Relaxed structures: amorphous SiO2/HfO2 with an oxide layer of 75% Cs and 25% Ac

Each slab has the added oxide between SiO2 below and HfO2 above. Learned potentials melted, quenched and relaxed it. DFT then relaxed only its middle, for up to 12 steps.

A slab (Ac2Cs6Hf24O102Si24), relaxed in r2SCAN:
158
Lattice="10.5 0 0 0 10.5 0 0 0 30" pbc="T T F"
O 1.726 0.815 5.209
O 8.563 4.352 5.263
O 8.873 7.211 5.342
O 9.904 9.843 5.33
O 4.494 1.259 5.408
O 7.326 1.817 5.533
O 9.898 2.016 5.567
O 2.766 3.223 5.59
O 5.592 3.574 5.814
Si 0.227 0.651 5.871
Si 2.967 1.622 5.901
Si 8.563 2.838 5.948
Si 8.208 5.837 5.919
O 6.58 5.995 5.871
Si 5.797 2.002 6.076
O 1.761 5.754 6.095
Si 9.53 8.482 6.158
Si 2.728 4.519 6.544
Si 5.654 4.928 6.68
O 0.451 7.987 6.712
O 4.114 5.325 6.805
Si 1.43 6.865 7.246
O 8.553 8.902 7.371
O 0.432 0.506 7.487
O 2.876 1.287 7.495
O 8.64 5.703 7.489
O 5.712 1.647 7.647
O 8.455 3.114 7.562
O 2.737 7.598 7.876
O 2.188 3.916 7.959
O 6.353 4.644 8.126
Si 7.969 4.474 8.336
Si 1.719 0.686 8.47
O 0.811 6.047 8.498
O 6.681 10.021 8.789
Si 8.082 9.222 8.868
O 2.405 9.881 9.043
Si 6.037 0.989 9.074
Si 1.791 4.92 9.216
Si 2.86 8.366 9.286
O 4.471 8.426 9.645
O 9.124 10.271 9.585
O 0.886 1.336 9.714
O 8.115 7.81 9.682
O 8.42 4.217 9.844
O 3.254 5.402 9.817
O 7.022 1.946 9.914
O 4.737 0.88 10.078
Si 10.131 0.664 10.543
O 1.027 4.301 10.498
O 2.06 7.778 10.514
Si 8.044 2.901 10.714
O 9.3 1.988 11.106
Si 7.766 7.44 11.238
Si 4.936 8.356 11.17
Si 3.84 5.535 11.322
O 7.193 5.951 11.399
Si 4.034 0.608 11.5
O 5.058 4.501 11.538
O 6.505 8.466 11.474
O 2.416 0.604 11.658
O 4.408 6.985 11.831
O 10.407 10.301 11.85
O 7.367 3.41 12.102
Si 1.242 4.44 12.124
O 4.468 9.641 12.068
Si 6.479 4.802 12.319
O 8.827 7.824 12.344
O 2.644 5.275 12.379
Ac 0.729 8.066 12.454
O 4.168 1.742 12.709
O 1.61 2.95 12.709
O 0.133 5.21 12.935
Cs 7.723 0.045 12.979
Si 2.464 1.605 12.982
O 6.343 5.146 13.852
O 2.113 1.017 14.398
Cs 9.801 2.574 14.534
Cs 5.242 7.789 14.643
O 1.144 8.257 14.746
Cs 8.775 6.336 15.004
Cs 5.364 2.756 15.321
Cs 1.86 5.522 15.806
Ac 1.875 9.861 16.235
O 4.148 0.577 16.83
O 10.151 0.736 16.761
O 9.695 4.258 16.754
O 3.596 7.865 16.83
Hf 9.425 0.604 18.474
O 0.277 9.244 18.518
O 2.824 2.642 18.634
O 5.438 2.719 18.565
Hf 9.319 4.473 18.556
O 5.304 5.855 18.55
O 0.11 6.22 18.574
O 8.072 6.166 18.583
O 8.156 9.449 18.591
Hf 4.086 0.977 18.658
O 8.401 2.458 18.652
O 2.79 5.815 18.677
Hf 3.949 7.542 18.662
O 3.066 9.579 18.803
Hf 9.463 7.775 19.118
Hf 4.208 4.258 19.16
O 5.698 0.579 19.829
O 0.413 0.919 19.824
O 5.663 8.007 19.788
O 0.373 4.076 19.882
Hf 6.914 2.523 20.073
Hf 1.421 5.984 20.145
Hf 6.712 6.043 20.083
Hf 1.575 9.511 20.134
Hf 1.58 2.502 20.219
Hf 6.896 9.554 20.2
O 8.061 4.315 20.51
O 2.802 7.69 20.524
O 2.841 0.813 20.648
O 5.59 4.289 20.565
O 0.304 7.773 20.591
O 8.099 0.777 20.655
O 2.82 4.269 20.701
O 8.081 7.743 20.668
O 1.676 2.519 22.276
O 6.926 2.519 22.282
O 1.674 6.021 22.278
O 6.923 6.022 22.283
O 1.673 9.519 22.277
O 6.922 9.52 22.283
O 4.205 2.52 22.476
O 9.453 2.521 22.48
O 4.202 6.02 22.477
O 9.451 6.023 22.48
O 4.201 9.521 22.477
O 9.45 9.521 22.48
Hf 3.09 0.771 22.76
Hf 8.34 0.771 22.768
Hf 3.092 4.269 22.761
Hf 8.341 4.271 22.767
Hf 3.089 7.77 22.761
Hf 8.338 7.772 22.77
Hf 0.428 2.52 23.864
Hf 5.676 2.519 23.867
Hf 0.427 6.021 23.864
Hf 5.674 6.019 23.867
Hf 0.427 9.52 23.864
Hf 5.673 9.52 23.867
O 1.722 0.771 24.232
O 6.971 0.77 24.24
O 1.722 4.268 24.232
O 6.971 4.27 24.237
O 1.722 7.771 24.235
O 6.97 7.77 24.242
O 4.529 0.771 24.29
O 9.781 0.771 24.293
O 4.53 4.27 24.291
O 9.783 4.273 24.292
O 4.529 7.77 24.289
O 9.782 7.772 24.293

A slab (Ac2Cs6Hf24O102Si24), relaxed in r2SCAN:
158
Lattice="10.5 0 0 0 10.5 0 0 0 30" pbc="T T F"
O 9.453 1.031 5.287
O 2.692 1.472 5.299
O 0.976 9.902 5.279
O 3.265 4.152 5.522
O 4.354 6.725 5.545
O 9.105 8.671 5.486
O 3.424 9.337 5.472
O 8.498 3.562 5.668
Si 9.963 10.041 5.798
O 0.69 3.065 5.917
Si 2.359 10.477 5.894
Si 2.338 2.895 6.049
O 5.934 4.643 5.957
O 8.193 6.123 6.012
Si 9.647 2.476 6.082
Si 4.397 5.188 6.16
Si 4.208 8.184 6.292
Si 7.524 4.675 6.397
Si 8.807 7.499 6.619
O 5.645 8.907 6.571
O 9.979 10.101 7.42
O 2.252 0.192 7.526
O 10.143 7.243 7.482
O 9.347 2.107 7.645
O 2.799 2.696 7.606
O 3.351 7.867 7.645
O 3.961 5.355 7.728
O 7.769 8.031 7.726
O 7.481 0.161 7.772
Si 6.704 9.219 7.756
O 7.533 4.379 7.983
Si 9.003 0.622 8.202
Si 2.952 1.328 8.471
Si 3.072 6.487 8.48
O 1.5 6.109 8.614
O 4.458 0.77 8.734
Si 10.497 6.598 8.931
O 9.625 5.269 9.223
O 5.976 9.167 9.171
Si 8.162 4.65 9.418
O 9.316 0.466 9.743
O 2.197 1.66 9.854
Si 5.037 10.234 9.928
O 3.665 6.665 9.983
O 8.234 3.252 10.215
O 7.101 5.621 10.152
Cs 4.718 3.672 10.29
O 10.31 7.511 10.254
O 3.911 9.275 10.572
O 5.856 0.546 11.043
O 0.158 2.986 11.136
Si 1.374 1.887 11.237
Si 4.126 7.747 11.167
Si 9.594 0.201 11.306
O 5.725 7.438 11.431
O 0.697 0.443 11.605
Si 9.071 2.894 11.561
Si 6.875 6.328 11.607
Si 9.692 7.75 11.788
O 9.119 9.279 11.776
O 8.314 6.903 12.031
O 8.81 1.383 12.066
O 2.349 2.498 12.328
O 6.267 2.603 12.48
O 3.302 7.604 12.485
Si 5.786 1.012 12.648
O 8.609 3.877 12.742
O 6.383 5.21 12.675
O 4.159 0.882 12.959
O 0.216 7.54 12.961
Cs 1.917 5.282 13.116
Si 7.002 3.811 13.326
Si 3.218 2.007 13.706
O 6.574 0.286 13.79
Ac 2.044 9.029 14.09
O 4.097 3.191 14.28
O 2.115 1.356 14.668
O 7.053 3.644 14.872
Cs 7.247 8.293 15.119
Cs 9.885 3.422 15.657
O 3.633 9.892 15.68
O 2.668 7.431 15.792
O 0.498 10.02 16.037
Ac 6.072 1.601 16.096
O 8.429 1.179 16.531
Cs 3.039 4.55 16.553
Hf 2.331 0.584 16.716
Cs 10.408 7.109 16.69
O 5.311 6.724 17.011
Hf 3.982 8.312 17.065
O 5.693 9.552 17.211
O 3.885 1.662 17.434
Hf 9.747 0.193 17.473
O 0.853 1.607 17.832
O 5.536 3.727 17.787
O 2.347 9.449 18.02
O 8.88 9.019 18.086
Hf 5.991 5.509 18.456
O 6.438 1.311 18.602
O 0.745 5.481 18.747
O 8.034 5.475 18.702
O 4.34 8.308 19.148
Hf 4.63 2.399 19.22
Hf 5.839 9.754 19.186
O 2.748 3.086 19.427
O 4.264 5.476 19.48
O 9.513 0.584 19.589
O 9.415 3.152 19.634
Hf 0.805 2.112 19.791
O 4.275 0.359 19.924
Hf 9.602 5.306 19.887
O 6.903 8.101 19.896
Hf 7.816 1.957 20.003
Hf 2.39 5.37 20.032
Hf 2.763 9.244 20.017
Hf 8.698 8.907 20.104
O 6.369 3.354 20.4
O 9.636 7.245 20.42
O 1.482 0.309 20.514
O 1.973 7.332 20.472
O 7.119 0.116 20.629
O 0.952 3.987 20.709
O 2.777 2.018 22.185
O 8.028 2.017 22.187
O 2.777 5.511 22.183
O 8.026 5.513 22.188
O 2.775 9.016 22.181
O 8.024 9.015 22.186
O 0.249 2.02 22.381
O 5.499 2.012 22.375
O 0.247 5.515 22.379
O 5.498 5.509 22.38
O 0.247 9.016 22.381
O 5.497 9.011 22.377
Hf 1.363 0.267 22.667
Hf 6.614 0.263 22.668
Hf 1.366 3.768 22.669
Hf 6.616 3.761 22.668
Hf 1.361 7.265 22.665
Hf 6.612 7.261 22.669
Hf 4.031 2.011 23.769
Hf 9.28 2.017 23.772
Hf 4.028 5.509 23.769
Hf 9.279 5.514 23.772
Hf 4.026 9.01 23.766
Hf 9.276 9.014 23.771
O 2.733 0.262 24.14
O 7.982 0.265 24.143
O 2.736 3.765 24.144
O 7.985 3.765 24.145
O 2.732 7.266 24.136
O 7.981 7.268 24.143
O 5.175 0.261 24.19
O 10.424 0.267 24.193
O 5.178 3.758 24.194
O 10.428 3.768 24.198
O 5.173 7.259 24.192
O 10.424 7.264 24.194

A slab (Ac2Cs6Hf24O102Si24), relaxed in r2SCAN:
158
Lattice="10.5 0 0 0 10.5 0 0 0 30" pbc="T T F"
O 9.097 1.572 5.033
O 8.231 4.339 5.121
O 7.171 6.848 5.123
O 8.261 9.441 5.178
O 0.413 10.182 5.422
Si 9.341 0.075 5.684
Si 8.939 3.014 5.824
O 5.529 4.785 5.793
Si 7.1 5.345 5.803
Si 7.196 8.347 5.81
O 5.653 8.899 5.828
O 3.192 10.084 5.774
O 5.599 0.946 6.007
O 2.897 3.779 6.246
O 10.487 3.394 6.335
Si 4.717 10.113 6.394
Si 1.708 10.411 6.405
O 1.726 1.472 6.844
O 7.702 2.66 6.848
Si 1.526 3.075 6.909
Si 4.393 4.19 6.851
Si 6.295 1.896 7.145
O 9.164 0.213 7.301
O 7.702 8.119 7.34
O 7.541 5.536 7.363
O 5.116 2.912 7.547
O 1.435 9.415 7.662
O 4.487 10.1 8.003
O 4.138 5.215 8.084
O 6.744 0.899 8.337
Si 7.386 6.855 8.306
O 1.603 3.578 8.443
Si 8.28 0.438 8.622
O 5.848 6.997 8.805
O 2.412 7.669 9.138
Si 1.822 9.178 9.2
Si 4.949 5.696 9.394
O 9.049 1.585 9.512
O 8.461 6.746 9.488
Si 4.443 0.058 9.556
O 8.012 9.73 9.677
O 2.873 10.21 9.898
O 4.68 1.613 9.973
Si 1.556 3.851 9.996
O 5.427 4.279 10.108
O 1.462 5.447 10.248
O 0.537 9.155 10.189
Si 2.437 6.705 10.42
O 5.424 9.618 10.405
O 0.266 3.193 10.645
O 3.995 6.295 10.582
O 2.948 3.396 10.67
Si 4.533 3.032 10.759
Si 9.513 2.18 10.957
Si 6.991 9.628 10.992
Si 8.342 6.954 11.096
O 7.199 8.041 11.423
Si 0.522 8.42 11.644
O 8.37 3.072 11.663
O 9.771 7.402 11.713
O 1.917 7.52 11.727
O 7.795 5.61 11.752
O 10.124 1.083 11.951
O 7.104 0.062 12.226
O 4.834 2.812 12.324
Si 8.136 4.312 12.713
O 0.579 9.381 12.902
Cs 4.147 0.012 13.142
Si 0.29 0.487 13.325
Cs 5.28 6.806 13.318
Cs 1.404 4.055 13.354
O 6.71 4.122 13.501
O 1.692 1.144 13.748
O 9.261 4.645 13.747
Si 5.37 3.254 13.854
O 4.298 4.355 14.431
O 9.883 0.475 14.629
O 5.589 2.064 14.869
Cs 10.226 7.257 15.319
Cs 7.4 10.36 15.278
O 1.774 5.486 15.848
Hf 3.277 4.451 16.209
Cs 8.148 3.888 16.305
Ac 1.21 0.802 16.374
O 2.986 2.616 16.832
O 0.062 9.385 17.229
O 10.184 2.242 17.308
O 4.509 5.086 17.598
Ac 4.999 2.278 18.309
O 3.727 0.181 18.794
O 6.468 0.354 18.929
O 6.462 4.241 19.049
O 9.25 7.409 18.995
O 3.999 7.674 19.05
O 6.501 7.652 19.023
O 0.975 0.635 19.125
O 1.301 4.213 19.102
O 9.233 4.269 19.064
O 1.271 7.443 19.11
Hf 0.034 9.107 19.122
Hf 0.007 2.568 19.173
Hf 5.28 5.984 19.245
Hf 5.099 9.314 19.491
Hf 10.415 5.846 19.587
O 3.606 2.418 20.247
O 8.879 2.12 20.269
O 8.888 9.548 20.3
Hf 2.504 0.565 20.49
Hf 7.748 4.069 20.548
O 3.742 5.638 20.514
Hf 7.864 7.619 20.539
Hf 7.586 0.628 20.605
Hf 2.621 7.578 20.589
Hf 2.522 4.027 20.683
O 6.462 5.904 21.017
O 8.973 5.868 20.986
O 1.241 9.284 20.959
O 3.741 9.373 20.971
O 1.185 2.369 21.07
O 6.491 2.361 21.075
O 1.248 5.859 21.136
O 6.442 9.309 21.091
O 2.369 0.591 22.714
O 7.62 0.599 22.721
O 2.371 4.095 22.715
O 7.621 4.089 22.721
O 2.37 7.593 22.719
O 7.62 7.593 22.72
O 5.093 0.594 22.91
O 10.341 0.593 22.91
O 5.093 4.092 22.914
O 10.343 4.094 22.912
O 5.094 7.592 22.915
O 10.341 7.594 22.913
Hf 0.957 2.344 23.196
Hf 6.21 2.343 23.206
Hf 0.958 5.844 23.202
Hf 6.207 5.842 23.204
Hf 0.958 9.343 23.2
Hf 6.207 9.345 23.201
Hf 3.621 0.592 24.299
Hf 8.873 0.593 24.304
Hf 3.621 4.091 24.302
Hf 8.873 4.092 24.305
Hf 3.622 7.592 24.303
Hf 8.872 7.593 24.304
O 2.327 2.344 24.669
O 4.768 2.341 24.728
O 7.578 2.346 24.684
O 10.021 2.342 24.725
O 2.327 5.843 24.677
O 4.769 5.841 24.728
O 7.578 5.844 24.677
O 10.019 5.843 24.728
O 2.327 9.347 24.674
O 4.768 9.342 24.725
O 7.577 9.347 24.674
O 10.019 9.343 24.728

A slab (Ac2Cs6Hf24O102Si24), relaxed in r2SCAN:
158
Lattice="10.5 0 0 0 10.5 0 0 0 31" pbc="T T F"
O 8.244 7.063 5.448
O 8.393 4.509 5.458
O 7.973 9.884 5.533
O 0.347 5.81 5.67
O 7.394 2.097 5.801
O 5.726 4.216 5.933
O 3.001 4.612 5.962
Si 9.213 5.822 5.985
O 9.852 1.128 6.136
Si 7.237 3.66 6.237
Si 8.248 0.815 6.309
Si 8.273 8.459 6.29
O 0.649 3.451 6.38
Si 1.443 4.853 6.473
O 4.195 2.248 6.569
Si 4.308 3.884 6.657
O 9.821 8.393 6.726
Si 0.405 1.994 7.017
O 1.873 1.411 7.267
O 1.326 9.439 7.537
O 9.158 5.789 7.612
Si 3.43 1.327 7.657
O 7.431 8.527 7.705
O 7.485 3.846 7.85
O 3.8 10.243 7.762
O 7.784 0.582 7.863
O 1.698 5.361 8.003
Si 0.031 8.687 8.129
O 4.382 4.26 8.261
O 3.086 7.684 8.324
O 10.147 2.132 8.412
Si 2.68 9.255 8.384
Si 8.338 4.94 8.708
Si 7.905 9.722 8.744
Si 1.965 6.646 8.943
O 0.535 7.417 8.999
O 3.798 1.893 9.129
O 9.495 9.501 9.073
O 9.597 4.38 9.596
O 7.537 6.02 9.566
Si 4.836 4.091 9.825
Si 10.124 2.871 9.85
O 6.2 3.174 10.042
O 2.464 9.633 9.959
O 7.045 9.648 10.07
O 1.171 2.522 10.339
O 2.297 6.161 10.421
Si 2.807 2.265 10.459
O 5.196 5.538 10.484
O 8.83 2.424 10.826
O 3.627 3.607 10.816
Si 6.682 5.965 10.934
Si 7.311 3.062 11.241
O 4.766 9.41 11.286
Si 6.339 9.078 11.429
Si 3.243 9.943 11.375
O 3.06 1.067 11.522
O 6.653 7.458 11.584
O 7.365 4.673 11.771
Si 1.829 5.959 11.993
Cs 10.024 9.995 12.184
O 6.744 2.083 12.353
O 1.337 4.534 12.398
O 0.808 7.236 12.438
O 2.485 9.284 12.617
O 7.049 9.893 12.611
O 3.049 6.649 12.94
Si 2.034 7.884 13.402
Si 7.019 0.85 13.461
Cs 9.651 4.019 13.942
O 5.606 0.789 14.232
O 8.403 1.119 14.157
Cs 4.171 4.013 14.289
O 1.661 8.163 14.893
Si 5.118 0.549 15.8
O 3.706 10.313 15.937
Cs 1.067 0.815 15.992
O 5.12 2.014 16.498
O 3.593 5.71 16.487
O 6.258 10.128 16.53
Cs 9.68 7.179 16.631
Ac 3.064 8.166 17.153
Cs 8.137 1.971 17.325
O 6.479 7.134 17.481
O 2.066 3.11 17.866
O 1.089 9.227 18.027
Hf 2.958 4.905 18.089
Hf 6.643 9.091 18.198
O 8.62 9.395 18.173
O 1.446 6.179 18.318
Ac 4.598 1.54 18.824
O 10.352 1.172 18.931
O 4.631 9.306 18.902
Hf 5.902 6.098 19.034
O 4.825 4.254 19.051
O 3.987 6.772 19.185
Hf 10.242 9.665 19.329
O 6.627 0.365 19.378
Hf 1.003 2.61 19.603
O 10.118 4.133 19.669
O 9.973 7.568 19.79
O 2.584 1.372 19.982
O 7.553 5.448 20.027
O 6.561 7.845 19.984
O 2.279 4.388 20.221
Hf 0.712 5.97 20.223
O 7.871 2.276 20.756
Hf 4.484 8.244 20.794
Hf 8.604 4.059 20.988
Hf 4.061 4.375 21.106
Hf 8.348 7.399 21.053
O 8.533 9.538 21.093
Hf 7.201 0.451 21.235
O 3.015 9.418 21.163
O 0.524 10.043 21.35
O 4.942 2.609 21.405
O 4.981 6.123 21.411
O 9.646 5.773 21.643
Hf 2.218 0.578 21.715
O 0.826 2.273 21.685
O 1.631 6.598 21.787
O 5.685 9.546 21.866
O 7.183 6.877 22.613
O 9.453 7.936 22.812
O 8.898 3.717 22.968
O 3.792 4.293 23.1
O 6.423 0.912 23.209
O 9.13 1.016 23.238
O 6.32 4.359 23.219
O 3.86 7.763 23.224
Hf 10.217 9.823 23.174
O 3.81 0.914 23.26
O 1.038 4.386 23.443
Hf 0.369 6.382 23.426
Hf 5.3 2.64 23.596
Hf 5.406 6.173 23.626
Hf 10.468 2.584 23.703
O 1.11 0.727 23.767
Hf 5.207 9.853 23.939
O 1.132 8.331 23.973
Hf 7.981 7.595 24.297
O 6.005 8.121 24.428
Hf 7.892 4.287 24.621
O 9.285 6.019 24.633
Hf 2.586 4.389 24.745
O 8.72 9.494 24.736
Hf 7.76 0.973 24.774
Hf 2.685 1.109 24.907
Hf 2.826 7.736 24.883
O 3.933 2.71 25.136
O 6.654 2.726 25.104
O 4.011 6.001 25.145
O 6.855 5.961 25.123
O 1.556 6.144 25.187
O 9.129 2.643 25.256
O 1.455 2.719 25.308
O 3.387 9.691 25.331
O 6.144 0.03 25.514

A slab (Ac2Cs6Hf24O102Si24), relaxed in r2SCAN:
158
Lattice="10.5 0 0 0 10.5 0 0 0 30" pbc="T T F"
O 4.413 2.258 5.082
O 3.94 5.146 5.132
O 2.058 3.404 5.271
O 4.41 7.723 5.386
O 2.868 0.084 5.543
O 1.858 6.798 5.541
O 5.436 10.142 5.473
Si 3.628 3.621 5.616
O 9.622 7.086 5.59
O 7.02 7.79 5.748
Si 4.308 0.776 5.831
O 0.536 1.276 5.779
Si 3.434 6.524 5.868
Si 5.616 8.594 6.037
O 0.703 9.109 5.96
O 10.113 3.799 6.112
Si 0.883 2.815 6.2
O 7.891 5.193 6.221
Si 0.564 7.515 6.218
Si 8.194 6.815 6.342
Si 1.424 10.497 6.279
O 8.135 2.381 6.933
Si 8.693 3.921 6.885
O 3.928 3.719 7.205
O 4.317 1.161 7.422
O 3.536 6.479 7.478
O 1.507 2.741 7.716
O 5.439 8.671 7.654
O 0.491 7.145 7.814
O 1.609 0.13 7.901
O 8.406 7.182 7.922
O 6.822 0.281 7.95
Si 7.302 1.797 8.217
Si 4.563 2.6 8.159
O 6.127 2.892 8.257
O 8.848 4.271 8.446
Si 1.221 1.483 8.703
Si 6.03 9.64 8.804
Si 9.74 7.282 8.861
O 10.199 1.652 9.08
Si 3.54 6.531 9.081
O 5.134 6.556 9.509
O 9.726 8.774 9.492
O 4.787 10.438 9.643
O 4.064 2.853 9.663
O 2.915 5.171 9.71
O 2.649 7.731 9.716
O 7.805 1.766 9.76
O 2.199 1.17 9.986
Si 8.835 4.703 9.969
O 9.747 6.082 10.008
O 6.88 8.943 9.979
Si 9.28 1.813 10.377
O 7.337 5.074 10.377
Si 3.551 0.411 10.636
Si 3.665 4.091 10.644
Si 5.978 5.887 10.723
O 9.414 3.416 10.881
Si 9.8 9.316 11.029
O 9.594 0.464 11.248
O 4.977 4.775 11.349
Si 2.29 8.208 11.263
O 3.098 9.587 11.434
O 0.723 8.756 11.524
Si 6.99 8.607 11.597
O 2.676 3.6 11.794
O 6.44 7.047 11.756
O 3.983 1.341 11.902
O 8.629 8.572 11.866
O 2.58 7.14 12.373
O 6.293 9.522 12.649
Si 3.105 2.401 12.881
Cs 0.59 5.308 12.879
O 1.778 1.851 13.566
O 4.251 2.882 13.874
Cs 4.649 6.727 14.262
Ac 5.437 0.63 14.364
Cs 1.605 9.63 14.46
Cs 9.647 2.932 15.603
O 4.307 9.43 15.577
O 7.309 1.418 15.759
Cs 2.619 3.237 16.261
Cs 8.221 7.655 16.379
O 4.727 1.618 16.53
O 0.559 5.202 16.828
Hf 6.376 2.395 17.193
O 7.473 4.16 17.305
Ac 4.167 10.038 17.91
O 5.128 3.416 18.634
O 6.407 8.844 18.564
O 1.939 8.95 18.572
O 2.173 1.1 18.735
O 6.357 1.109 18.725
Hf 0.709 5.336 18.689
O 2.603 6.356 18.811
O 9.309 6.43 18.75
O 9.441 9.084 18.804
O 9.366 1.088 18.872
O 5.909 6.038 19
Hf 7.812 5.057 19.072
O 2.171 3.899 19.255
Hf 7.758 10.163 19.31
Hf 0.625 10.305 19.27
O 9.792 3.966 19.374
Hf 4.053 4.994 19.445
O 4.213 8.729 20.141
O 7.468 3.513 20.314
Hf 5.937 7.668 20.3
Hf 2.419 7.797 20.278
Hf 2.54 2.258 20.356
Hf 5.748 2.359 20.388
Hf 9.246 2.379 20.397
Hf 9.448 7.674 20.407
O 0.656 6.422 20.718
O 4.179 1.065 20.755
O 0.646 1.365 20.821
O 7.755 6.324 20.833
O 7.683 8.846 20.781
O 0.672 9.019 20.786
O 7.63 1.058 20.886
O 4.164 3.619 20.901
O 4.158 6.364 20.915
O 2.409 2.275 22.503
O 5.911 2.273 22.501
O 9.411 2.273 22.501
O 2.409 7.526 22.51
O 5.909 7.524 22.505
O 9.415 7.522 22.508
O 2.412 5 22.703
O 5.911 4.999 22.701
O 9.414 4.997 22.701
O 2.412 10.248 22.7
O 5.912 10.247 22.698
O 9.416 10.246 22.7
Hf 0.663 0.862 22.987
Hf 4.162 0.862 22.986
Hf 7.665 0.861 22.985
Hf 0.662 6.114 22.994
Hf 4.162 6.114 22.993
Hf 7.663 6.111 22.992
Hf 2.411 3.526 24.089
Hf 5.911 3.524 24.087
Hf 9.412 3.524 24.087
Hf 2.412 8.778 24.093
Hf 5.913 8.777 24.089
Hf 9.414 8.776 24.091
O 0.659 2.23 24.459
O 4.164 2.231 24.456
O 7.662 2.232 24.454
O 0.662 4.671 24.517
O 4.161 4.672 24.516
O 7.662 4.672 24.514
O 0.66 7.481 24.469
O 4.168 7.482 24.465
O 7.66 7.483 24.46
O 0.664 9.923 24.516
O 4.162 9.924 24.513
O 7.664 9.924 24.512

A slab (Ac2Cs6Hf24O102Si24), relaxed in r2SCAN:
158
Lattice="10.5 0 0 0 10.5 0 0 0 31" pbc="T T F"
O 0.461 9.756 5.47
O 0.655 1.933 5.575
O 9.621 7.134 5.665
O 3.019 0.403 5.903
O 9.746 4.379 5.969
Si 1.363 0.512 6.079
Si 9.87 8.713 6.164
O 8.379 9.39 6.153
Si 10.28 2.947 6.56
Si 9.252 5.818 6.613
O 5.738 10.232 6.583
O 7.651 5.815 7.018
O 3.642 8.702 7.021
Si 4.124 10.233 6.96
O 8.962 2.128 7.098
O 4.944 6.432 7.096
Si 7.14 9.61 7.21
O 2.16 6.698 7.559
O 0.056 8.493 7.616
O 1.25 0.537 7.696
Si 3.674 7.267 7.732
Si 6.43 6.566 7.811
O 0.745 3.134 7.876
O 6.796 8.162 7.874
O 10.139 5.967 7.969
Si 0.728 7.141 8.212
O 7.773 0.113 8.324
O 4.055 0.388 8.454
Si 8.644 1.46 8.55
Si 0.999 1.764 8.732
O 10.072 1.272 9.345
O 6.143 5.999 9.333
O 3.961 7.389 9.327
O 2.288 2.043 9.616
O 7.85 2.396 9.618
Si 3.372 0.843 9.839
O 0.89 7.32 9.82
Si 5.084 6.74 10.319
O 2.423 10.113 10.338
O 4.326 1.383 11.021
O 5.449 8.088 11.142
Si 7.931 2.119 11.213
Si 1.197 6.979 11.366
O 7.31 0.622 11.454
O 2.153 5.648 11.456
O 4.91 5.612 11.49
Si 1.895 9.915 11.849
O 9.411 2.045 11.913
O 7.19 3.317 11.979
O 1.937 8.289 12.059
O 0.374 10.389 12.201
O 2.648 3.024 12.288
O 10.388 6.648 12.254
O 7.645 8.485 12.427
Si 3.712 1.744 12.534
Si 6.013 8.284 12.632
Si 2.302 4.55 12.665
Si 7.422 10.11 12.7
O 2.816 0.347 12.819
Si 9.962 0.979 13.003
Si 4.995 5.594 13.112
O 5.89 9.797 13.276
O 8.745 4.941 13.415
Si 7.532 3.878 13.472
O 0.914 4.591 13.492
O 8.635 0.128 13.634
O 3.528 5.141 13.643
Si 10.182 5.707 13.603
O 5.4 7.128 13.585
O 4.707 2.149 13.664
O 6.14 4.71 13.839
O 0.009 1.58 14.362
O 7.726 2.723 14.568
O 10.268 6.492 14.964
Cs 1.287 9.023 14.992
Hf 8.981 1.516 15.88
Ac 5.475 2.684 16.008
Cs 1.845 3.087 15.952
Cs 7.655 7.079 16.015
O 3.546 0.911 16.238
O 9.903 10.453 16.688
O 7.221 1.163 17.019
O 9.713 2.83 17.009
O 6.84 4.35 17.192
O 5.082 9.248 17.562
Cs 0.785 6.177 17.689
Hf 3.32 10.349 17.748
O 1.682 9.082 17.936
O 4.356 3.254 18.2
Cs 4.747 6.162 18.207
Hf 0.059 10.165 18.536
Hf 6.452 10.33 18.499
O 8.307 9.319 18.621
O 1.686 1.084 18.694
Ac 8.186 3.393 18.821
O 4.437 0.627 19.192
O 9.864 1.22 19.85
O 6.665 1.628 19.821
O 9.632 6.682 19.845
Hf 4.648 2.522 19.942
O 0.096 4.035 19.97
O 6.798 6.781 20.023
Hf 1.108 2.356 20.151
Hf 8.252 8.205 20.36
O 10.399 9.241 20.402
O 6.326 9.489 20.353
O 2.836 3.296 20.697
O 5.206 4.276 20.921
Cs 3.238 9.021 20.969
O 8.185 4.439 21.146
Hf 9.934 5.475 21.307
Hf 6.695 0.546 21.602
Hf 6.624 5.637 21.573
Hf 9.896 0.228 21.687
O 1.558 5.752 21.804
O 1.117 1.437 21.931
O 8.259 9.595 21.865
O 4.958 1.487 21.989
Hf 3.323 4.822 21.992
O 8.382 1.588 22.073
O 4.67 6.413 22.088
O 8.385 6.827 22.091
O 3.099 3.218 23.663
O 6.601 3.219 23.663
O 10.102 3.216 23.666
O 3.103 8.468 23.661
O 6.605 8.469 23.66
O 10.105 8.469 23.659
O 3.102 0.691 23.856
O 6.604 0.693 23.858
O 10.102 0.69 23.859
O 3.103 5.941 23.859
O 6.6 5.941 23.858
O 10.099 5.941 23.86
Hf 1.351 1.805 24.147
Hf 4.853 1.805 24.145
Hf 8.354 1.806 24.149
Hf 1.351 7.055 24.143
Hf 4.852 7.056 24.145
Hf 8.35 7.055 24.146
Hf 3.101 4.468 25.248
Hf 6.599 4.468 25.248
Hf 10.101 4.469 25.25
Hf 3.102 9.719 25.245
Hf 6.603 9.719 25.245
Hf 10.102 9.716 25.247
O 1.352 3.173 25.62
O 4.851 3.172 25.618
O 8.353 3.174 25.62
O 1.351 8.423 25.614
O 4.854 8.425 25.616
O 8.352 8.424 25.617
O 1.352 0.364 25.673
O 4.851 0.365 25.67
O 8.351 0.365 25.675
O 1.351 5.614 25.671
O 4.851 5.615 25.672
O 8.348 5.614 25.674
